Relaxed surfaces of OsSi (P213)

Miller indices refer to the conventional cell with roughly a = 4.7 Å. A slab's termination, or an adsorbate's site, needn't be the most stable one. Unless it was free, the lattice is the bulk crystal's, which may come from another functional.

A (100) slab (8 Os and 8 Si atoms), relaxed in RPBE:
16
Lattice="4.8086 0 0 0 4.8086 0 0 0 22.8161" pbc="T T F"
Os 0.765 0.713 7.544
Si 1.613 3.078 7.462
Si 3.157 0.716 8.028
Os 4.07 3.03 8.413
Os 1.797 4.141 9.729
Si 0.788 1.664 9.756
Si 4.045 4.017 10.626
Os 2.996 1.768 10.824
Os 0.591 0.636 11.992
Si 1.641 3.196 12.19
Si 3.192 0.74 13.06
Os 4.202 3.072 13.087
Os 1.666 4.183 14.404
Si 0.753 1.688 14.789
Os 3.17 1.692 15.272
Si 4.018 4.135 15.354

A (100) slab with C added as an adsorbate (1 C, 16 Os and 16 Si atoms), relaxed in RPBE with the first 20 atoms held:
33
Lattice="4.8086 4.8086 0 -4.8086 4.8086 0 0 0 22.8161" pbc="T T F"
Si 1.613 3.078 6.212
Si 1.613 7.887 6.212
Os -4.043 5.521 6.294
Os 0.765 5.521 6.294
Si -1.652 5.525 6.778
Si 3.157 5.525 6.778
Os -0.739 3.03 7.163
Os -0.739 7.839 7.163
Si 0.788 1.664 8.506
Os -3.011 4.141 8.479
Os 1.797 4.141 8.479
Si 0.788 6.473 8.506
Si -0.763 4.017 9.376
Si -0.763 8.825 9.376
Os -1.813 6.577 9.574
Os 2.996 6.577 9.574
Os 0.591 0.636 10.742
Os 0.591 5.445 10.742
Si -3.168 3.196 10.94
Si 1.641 3.196 10.94
Si -1.649 5.516 11.719
Os -0.615 3.087 11.81
Si 3.205 5.557 11.82
Os -0.609 7.826 11.952
Os 1.681 4.144 13.136
Os -3.105 4.244 13.176
Si 0.789 6.413 13.462
Si 0.746 1.711 13.561
Os -1.644 1.766 14.018
Si -0.736 4.136 14.083
Si 4.167 4.351 14.19
Os -1.6 6.599 14.172
C -1.025 7.706 15.45

A (100) slab with C added as an adsorbate (1 C, 16 Os and 16 Si atoms), relaxed in RPBE with the first 20 atoms held:
33
Lattice="4.8086 4.8086 0 -4.8086 4.8086 0 0 0 22.8161" pbc="T T F"
Si 1.613 3.078 6.212
Si 1.613 7.887 6.212
Os -4.043 5.521 6.294
Os 0.765 5.521 6.294
Si -1.652 5.525 6.778
Si 3.157 5.525 6.778
Os -0.739 3.03 7.163
Os -0.739 7.839 7.163
Si 0.788 1.664 8.506
Os -3.011 4.141 8.479
Os 1.797 4.141 8.479
Si 0.788 6.473 8.506
Si -0.763 4.017 9.376
Si -0.763 8.825 9.376
Os -1.813 6.577 9.574
Os 2.996 6.577 9.574
Os 0.591 0.636 10.742
Os 0.591 5.445 10.742
Si -3.168 3.196 10.94
Si 1.641 3.196 10.94
Si -1.673 5.477 11.749
Os -0.615 3.108 11.795
Si 3.194 5.552 11.789
Os -0.652 7.88 11.826
Os -3.207 4.065 13.227
Os 1.709 4.172 13.218
Si 0.592 6.36 13.349
Si 0.602 1.604 13.462
Os -1.767 6.353 13.94
Os -1.82 1.829 13.991
Si -0.717 4.127 14.095
Si -0.565 8.429 14.318
C 3.013 4.935 14.779
